Relaxed surfaces of Na3ZnBe2P3 (Cmcm)

Miller indices refer to the conventional cell with roughly a = 11.3 Å, b = 6.5 Å, c = 8.7 Å. A slab's termination, or an adsorbate's site, needn't be the most stable one. Unless it was free, the lattice is the bulk crystal's, which may come from another functional.

A (001) slab (16 Be, 24 Na, 24 P and 8 Zn atoms), relaxed in r2SCAN:
72
Lattice="6.554 0 0 -0.0006 11.3516 0 0 0 32.2689" pbc="T T F"
Na 6.434 0 7.785
Na 6.478 3.781 7.816
Na 6.418 7.576 7.788
P 1.211 9.46 9.421
Be 2.217 0.004 9.473
P 1.04 1.799 9.523
Zn 2.261 3.785 9.503
P 1.04 5.771 9.496
Be 2.217 7.565 9.474
P 4.307 0.122 9.663
Be 5.443 1.897 9.673
Be 5.444 5.673 9.675
P 4.307 7.449 9.703
Zn 5.407 9.463 9.671
P 4.514 3.785 9.751
Na 3.222 9.47 11.744
Na 0.008 0.009 11.769
Na 3.289 1.886 11.778
Na 0.024 3.797 11.798
Na 3.268 5.669 11.78
Na 0.028 7.549 11.764
Be 4.372 0.001 13.943
P 2.059 7.57 13.941
Zn 4.371 7.571 13.939
P 2.248 11.243 13.938
Zn 1.093 1.891 13.964
P 5.34 1.892 13.961
Be 4.376 3.785 13.95
P 2.249 3.893 13.957
P 5.528 5.571 13.964
Be 1.093 5.679 13.963
Be 1.091 9.461 13.951
P 5.527 9.57 13.952
Na 3.302 1.88 16.132
Na 6.528 3.796 16.136
Na 3.285 5.68 16.134
Na 0.016 7.557 16.136
Na 3.261 9.47 16.132
Na 6.545 11.347 16.135
P 4.303 0.105 18.305
P 1.028 1.782 18.312
Be 5.455 1.89 18.319
Zn 2.183 3.785 18.305
P 4.491 3.784 18.308
Be 5.458 5.675 18.326
P 1.029 5.785 18.331
P 4.303 7.457 18.317
Be 2.185 7.567 18.318
P 1.217 9.457 18.328
Zn 5.459 9.456 18.33
Be 2.184 11.349 18.306
Na 0.008 0.007 20.489
Na 3.252 1.879 20.471
Na 6.541 3.79 20.491
Na 3.269 5.667 20.5
Na 0.054 7.557 20.524
Na 3.248 9.478 20.504
P 5.317 1.89 22.518
Be 4.387 0.003 22.594
Be 4.388 3.779 22.596
P 5.524 5.554 22.606
Zn 4.423 7.565 22.598
P 5.524 9.578 22.566
P 2.236 3.877 22.746
Zn 1.016 1.891 22.766
Be 1.06 5.671 22.796
P 2.065 7.567 22.848
Be 1.059 9.462 22.795
P 2.236 11.257 22.773
Na 3.353 1.894 24.453
Na 3.397 5.676 24.484
Na 3.412 9.452 24.481

A (001) slab (8 Be, 12 Na, 12 P and 4 Zn atoms), relaxed in r2SCAN with the first 18 atoms held:
36
Lattice="6.5537 0 0 -3.2769 5.6761 0 0 0 30.0878" pbc="T T F"
Na 0 0 11.772
Na 3.277 1.915 11.772
Na 0 3.761 11.772
P 2.058 0 13.953
Zn 4.368 0 13.953
Be 1.09 1.893 13.953
P -1.031 2 13.953
P 2.246 3.676 13.953
Be 4.367 3.783 13.953
Na 0 0 16.134
Na 3.277 1.915 16.134
Na 0 3.761 16.134
Zn 2.186 0 18.316
P 4.496 0 18.316
Be -1.09 1.893 18.316
P 1.031 2 18.316
P 4.308 3.676 18.316
Be 2.186 3.783 18.316
Na 6.553 0 7.36
Na 3.273 1.887 7.356
Na -0.004 3.789 7.356
Zn 2.183 0 9.521
P 4.497 0 9.499
Be 5.46 1.892 9.529
P 1.027 2.004 9.477
P 4.303 3.672 9.477
Be 2.184 3.784 9.529
Na 6.531 0 20.59
Na 3.296 1.9 20.593
Na 0.02 3.776 20.593
P 2.073 0 22.612
P -1.025 1.996 22.675
P 2.252 3.68 22.675
Be 1.101 1.889 22.84
Be -2.176 3.787 22.84
Zn 4.374 0 22.884
